Relaxed surfaces of V2As4O15 (P21)

Miller indices refer to the conventional cell with roughly a = 8.4 Å, b = 6.8 Å, c = 11.1 Å, beta = 106.0°. A slab's termination, or an adsorbate's site, needn't be the most stable one. Unless it was free, the lattice is the bulk crystal's, which may come from another functional.

A (10-2) slab (16 As, 60 O and 8 V atoms), relaxed in r2SCAN with the first 36 atoms held:
84
Lattice="6.6842 0 0 0 17.379 0 0 0 25.854" pbc="T T F"
O 3.052 7.086 10.922
As 0.967 0.607 10.983
As 2.051 5.668 10.993
As 4.888 14.587 11.041
O 2.088 1.763 11.129
O 3.889 13.273 11.129
O 3.051 4.362 11.213
O 4.773 2.403 11.296
As 6.008 9.608 11.554
O 5.508 11.104 11.937
O 0.882 6.02 12.121
V 3.335 11.844 12.288
O 0.2 0.037 12.37
O 1.138 14.961 12.395
V 3.516 2.984 12.531
O 5.205 15.281 12.529
O 1.894 12.295 12.677
O 6.62 8.623 12.761
O 3.278 10.12 13.093
O 5.236 6.448 13.177
O 1.863 3.461 13.325
V 0.174 15.759 13.323
O 3.542 1.327 13.484
O 4.48 3.781 13.459
V 6.677 6.899 13.566
O 4.224 12.723 13.733
O 2.166 7.639 13.917
As 2.666 9.134 14.3
O 6.393 14.38 14.641
O 1.431 16.339 14.558
O 0.547 5.47 14.725
O 5.43 16.98 14.725
As 1.546 4.155 14.813
As 4.309 0.757 14.871
O 6.394 11.657 14.932
As 5.393 13.075 14.861
O 6.168 5.581 7.506
O 6.584 13.918 7.611
O 2.875 16.608 7.603
O 3.935 7.447 8.165
O 2.395 9.655 8.328
O 3.957 1.519 8.686
V 0.621 13.539 8.943
V 6.379 5.143 8.981
As 2.746 15.964 9.05
O 0.757 11.793 9.082
O 2.208 14.316 9.08
O 5.991 3.441 9.179
O 1.408 5.516 9.427
As 1.796 10.48 9.556
As 5.094 2.042 9.678
As 4.293 7.418 9.715
O 6.413 0.876 9.799
O 4.241 15.818 10.008
O 5.448 6.171 10.1
O 6.342 14.14 10.316
O 1.627 16.534 10.256
O 4.805 8.854 10.545
O 0.681 9.492 10.476
O 2.949 11.05 10.658
O 6.291 7.693 15.196
O 1.463 9.889 15.309
O 4.023 9.251 15.378
O 3 4.603 15.538
O 4.969 2.208 15.598
O 0.899 2.924 15.846
O 2.106 12.571 15.754
O 3.071 0.488 16.055
As 0.951 11.325 16.139
As 1.752 16.701 16.176
As 5.138 8.263 16.298
O 4.75 13.227 16.427
O 2.649 15.301 16.675
As 6.088 2.779 16.804
O 5.55 4.427 16.774
O 4.099 6.949 16.772
V 3.963 5.204 16.911
V 3.037 13.599 16.873
O 0.615 17.224 17.168
O 5.737 9.087 17.526
O 0.593 11.296 17.689
O 3.242 4.825 18.243
O 6.217 2.135 18.251
O 2.826 13.161 18.348

A (012) slab (24 As, 90 O and 12 V atoms), relaxed in r2SCAN with the first 47 atoms held:
126
Lattice="8.4125 0 0 -3.0274 17.0402 0 0 0 28.0738" pbc="T T F"
O 6.158 0.506 11.54
O 1.848 1.654 11.932
O 5.397 8.33 12.014
O 0.715 9.277 11.984
O 3.682 6.073 12.133
O -0.786 14.335 12.504
O 0.219 6.055 12.858
O 3.288 13.218 13.009
As 4.457 14.503 13.021
As 1.67 9.637 13.245
As 0.928 1.941 13.296
O 3.186 8.934 13.344
O 5.166 10.636 13.263
O 8.17 0.772 13.43
O 0.521 3.546 13.441
O 1.703 11.345 13.413
O 6.171 2.404 13.579
O 3.538 15.764 13.615
O 4.38 0.36 13.701
V 5.044 9.143 13.7
As 3.716 5.842 13.834
V 6.274 0.537 13.882
O 4.339 4.222 13.934
O -0.958 12.095 13.891
O -1.529 8.677 14.003
O 5.627 14.103 14.126
V 0.341 5.286 14.21
As 2.301 12.674 14.348
V -0.889 13.609 14.251
O 2.097 1.655 14.549
O 2.199 5.584 14.495
O 4.67 6.987 14.475
O 1.005 13.744 14.465
As 5.817 3.647 14.64
O 6.914 4.883 14.593
As 3.084 0.227 14.769
O 1.047 9.165 14.799
O -0.773 15.88 14.822
As -0.432 8.345 15.195
O 6.344 0.538 15.438
O -0.012 6.738 15.39
O 4.864 9.489 15.57
O 3.131 12.303 15.685
O 0.715 4.033 16.128
O -1.18 13.45 16.077
O 5.397 3.087 16.159
O 3.682 0.83 16.278
O -0.141 2.881 7.512
O 3.428 10.097 7.522
O 1.84 7.132 7.566
O 1.524 14.626 7.673
O -0.162 11.353 8.577
O 4.963 14.949 8.71
As 0.998 7.365 8.936
O 2.082 1.599 9.019
As 7.55 2.947 8.966
As 3.493 10.804 8.976
O 4.168 12.371 8.999
O 6.37 1.649 9.075
O 6.507 4.277 9.194
O -0.217 6.222 9.218
As 1.568 15.088 9.219
O 0.426 8.902 9.258
O 1.517 16.837 9.355
O 4.515 5.906 9.536
O 6.196 7.86 9.472
V 6.437 5.998 9.808
V 4.597 13.933 9.824
V 0.276 10.659 9.897
O 2.102 10.909 9.93
O 0.047 14.826 10.065
O 4.352 9.85 10.175
O 2.764 14.394 10.199
As 5.269 1.072 10.303
V 2.102 2.479 10.3
O 0.224 2.884 10.297
O 2.393 4.337 10.3
O 2.102 7.079 10.342
O -2.114 13.144 10.251
As 3.191 5.779 10.511
O 4.052 2.21 10.59
As 5.828 9.072 10.573
O -1.438 10.262 10.671
As -0.677 13.56 11.002
O 0.274 12.192 11.086
O 6.534 5.859 11.353
O 4.927 14.84 11.465
O 0.363 0.016 16.278
O -1.004 8.986 16.6
As 4.527 9.366 17.202
O 3.627 7.882 17.335
As 1.508 4.387 17.508
O 1.876 6.064 17.488
O 5.187 12.427 17.501
As -2.018 13.567 17.526
O 3.212 14.215 17.626
O 4.769 5.204 17.681
O 3.426 10.508 17.705
O 2.922 3.464 17.772
V 4.822 3.644 17.794
V -2.717 16.973 17.826
O 1.073 8.613 17.917
O 1.405 12.184 17.901
As 3.638 0.483 17.97
V 3.276 12.37 17.989
O -2.501 15.1 18.021
O -0.042 1.77 18.091
O 1.332 15.971 18.055
O 5.767 9.311 18.329
As 2.272 7.515 18.394
O 2.061 0.225 18.478
V -0.727 9.023 18.472
O 3.943 16.737 18.465
O 4.525 1.677 18.658
O 6.349 3.527 18.741
O -0.933 13.215 18.821
As 2.889 15.444 18.755
O 0.548 4.211 18.946
O -0.375 10.583 19.249
As 7.843 2.859 19.276
As 0.41 12.158 19.323
O -0.845 7.852 19.503
O 3.406 12.417 19.547
O 2.621 7.303 19.953
O 2.629 15.03 20.305
O 7.867 2.45 20.835

A (100) slab (16 As, 60 O and 8 V atoms), relaxed in r2SCAN with the first 42 atoms held:
84
Lattice="6.6842 0 0 0 10.9919 0 0 0 30.717" pbc="T T F"
O 0.2 0.405 11.711
O 1.43 8.981 11.678
As 4.309 2.995 11.956
O 6.62 6.226 11.951
As 2.666 7.845 12.038
O 3.999 8.907 12.382
O 3.052 3.952 12.708
O 5.43 2.437 12.979
O 2.166 6.942 13.29
O 1.431 2.047 13.514
V 0.174 0.685 13.602
O 6.27 8.198 13.686
V 6.677 6.345 13.85
O 5.205 10.763 13.756
As 4.888 9.125 13.858
O 1.138 10.521 14.005
As 2.051 3.5 14.054
O 0.882 4.679 14.139
O 5.236 5.817 14.127
O 3.889 8.725 15.113
O 3.051 3.227 15.35
O 6.393 1.407 15.367
O 0.547 6.901 15.604
O 1.894 9.808 16.59
O 4.224 10.947 16.578
As 5.393 1.134 16.663
O 4.48 5.105 16.712
As 1.546 6.501 16.859
V 3.335 9.281 16.867
O 1.863 4.863 16.961
O 2.927 7.428 17.031
V 3.516 3.949 17.115
O 4.773 2.587 17.203
O 5.508 8.684 17.427
O 2.088 2.197 17.738
O 6.394 0.682 18.009
O 0.657 6.719 18.335
As 6.008 7.781 18.679
As 0.967 1.639 18.761
O 3.278 9.4 18.766
O 3.542 4.229 19.006
O 4.772 6.645 19.039
O 6.352 9.938 7.13
O 0.629 4.531 7.246
O 4.336 8.325 8.299
As 5.356 9.705 8.355
As 1.623 4.243 8.46
O 3.088 5.189 8.573
O 2.145 2.602 8.654
O 1.901 7.513 8.721
O 4.236 10.962 8.734
O 4.758 2.507 8.764
V 3.349 6.959 8.957
V 3.568 1.586 9.172
O 5.539 6.304 9.355
O 1.881 10.905 9.567
O 6.127 9.465 9.962
O 0.903 4.492 10.116
As 6.158 5.397 10.547
As 0.833 10.279 10.621
O 3.358 6.985 10.768
O 4.892 4.224 10.897
O 3.527 1.841 10.982
O 0.185 2.793 19.735
O 1.55 0.41 19.82
O 0.016 8.641 19.949
As 4.175 5.347 20.096
As 2.815 10.229 20.17
O 4.245 0.142 20.601
O 2.785 6.161 20.755
O 5.223 4.721 21.15
O 2.197 9.322 21.362
V 0.226 3.048 21.544
V 0.007 8.667 21.759
O 1.416 2.127 21.953
O 0.894 4.664 21.983
O 5.243 8.113 21.996
O 5.487 2.032 22.063
O 6.431 10.437 22.144
As 4.966 0.391 22.257
As 2.014 5.921 22.362
O 0.994 7.301 22.418
O 3.971 0.103 23.471
O 3.01 5.688 23.587

A (111) slab (24 As, 90 O and 12 V atoms), relaxed in r2SCAN with the first 46 atoms held:
126
Lattice="10.7447 0 0 1.7878 12.7398 0 0 0 27.7573" pbc="T T F"
O 9.225 5.42 11.621
O 5.45 7.35 11.627
O 10.625 7.881 11.796
O 4.779 11.071 11.908
V 5.433 12.482 12
O 7.463 2.006 12.075
O 4.624 1.866 12.169
As 5.971 2.747 12.326
O 2.621 8.381 12.265
O 11.576 10.374 12.408
O 9.91 3.09 12.564
O 3.152 5.091 12.632
O 6.681 9.323 13.002
As 9.83 4.681 13.071
As 5.886 7.806 13.122
O 6.9 12.021 13.135
V 8.962 1.567 13.177
O 8.992 10.224 13.174
O 2.636 0.4 13.411
O 11.31 5.342 13.396
O 10.196 12.55 13.398
As 10.53 10.924 13.578
O 10.736 0.939 13.736
O 1.939 3.056 13.688
O 6.152 3.628 13.806
As 2.858 8.168 13.887
As 7.438 10.609 13.88
As 1.53 1.483 14.037
V 2.35 4.902 13.957
O 6.692 6.713 14.101
O 8.642 4.922 14.223
O 4.569 8.207 14.184
O 8.417 2.135 14.52
O 2.327 6.718 14.53
O 9.104 7.454 14.778
O 2.384 9.482 14.806
O 3.841 4.621 15.107
O 10.824 10.594 15.177
As 5.409 4.064 15.291
V 8.112 6.382 15.326
O 7.39 10.509 15.493
O 1.823 1.307 15.74
O 5.067 2.496 15.961
O 1.292 4.426 15.968
O 6.467 4.957 16.137
O 11.366 8.148 16.249
O 8.157 3.409 6.597
O 2.681 8.326 7.237
O 9.682 9.456 7.293
O 0.99 4.855 7.892
As 10.173 5.655 7.888
V 8.341 3.06 8.114
O 7.097 7.913 8.148
O 3.599 0.273 8.164
O 9.272 1.523 8.217
O 11.101 11.678 8.238
O 5.588 11.58 8.302
O 0.846 0.119 8.602
O 2.079 2.509 8.585
O 3.276 5.936 8.617
As 3.112 7.66 8.634
As 9.975 10.36 8.577
O 9.312 4.315 8.778
O 8.524 11.441 8.925
O 6.753 3.14 8.968
V 2.356 4.435 9.003
As 9.923 0.261 9.169
As 2.263 0.967 9.155
O 6.21 5.813 9.234
O 4.674 8.079 9.231
O 4.187 3.681 9.323
O 10.301 6.656 9.367
V 6.428 7.76 9.547
As 6.916 11.196 9.487
As 5.688 4.302 9.644
O 1.949 7.877 9.896
O 6.614 9.68 10.05
O 10.465 9.706 10.035
O 2.311 10.368 10.313
O 1.725 4.628 10.414
O 6.706 12.443 10.578
O 7.997 7.51 10.656
O 9.713 0.406 10.761
O 2.451 0.745 10.784
As 9.581 6.995 10.889
V 1.421 9.252 10.967
O 6.014 4.185 11.347
V 12.022 9.573 16.342
O 2.347 11.635 16.415
O 7.357 7.613 16.554
O 5.163 11.777 16.616
O 9.051 5.46 16.657
As 3.659 12.541 16.703
O 9.734 2.416 16.849
O 5.761 0.197 16.878
As 5.661 1.759 17.42
As 1.542 5.042 17.447
O 2.636 6.335 17.38
O 2.852 9.046 17.411
V 6.796 11.349 17.637
O 8.549 0.247 17.692
O 11.116 10.319 17.739
O 4.911 7.179 17.886
As 6.452 7.908 17.896
O 7.054 2.45 17.997
O 8.54 10.873 17.967
V 8.964 1.953 18.126
O 1.812 0.672 18.198
O 6.236 9.522 18.179
As 9.272 5.319 18.287
As 3.236 7.706 18.338
O 4.396 1.99 18.522
O 2.18 3.852 18.477
O 10.983 5.659 18.463
As 10.076 11.445 18.495
O 8.878 3.898 19.005
O 6.34 11.968 18.994
O 8.66 6.821 19.082
O 7.206 6.838 19.165
O 10.224 1.599 19.352
V 3.104 2.767 19.537
As 0.838 0.543 19.738
O 2.994 7.629 19.917
O 10.325 11.601 20.08
O 1.958 1.768 20.439
O 3.824 3.631 20.614
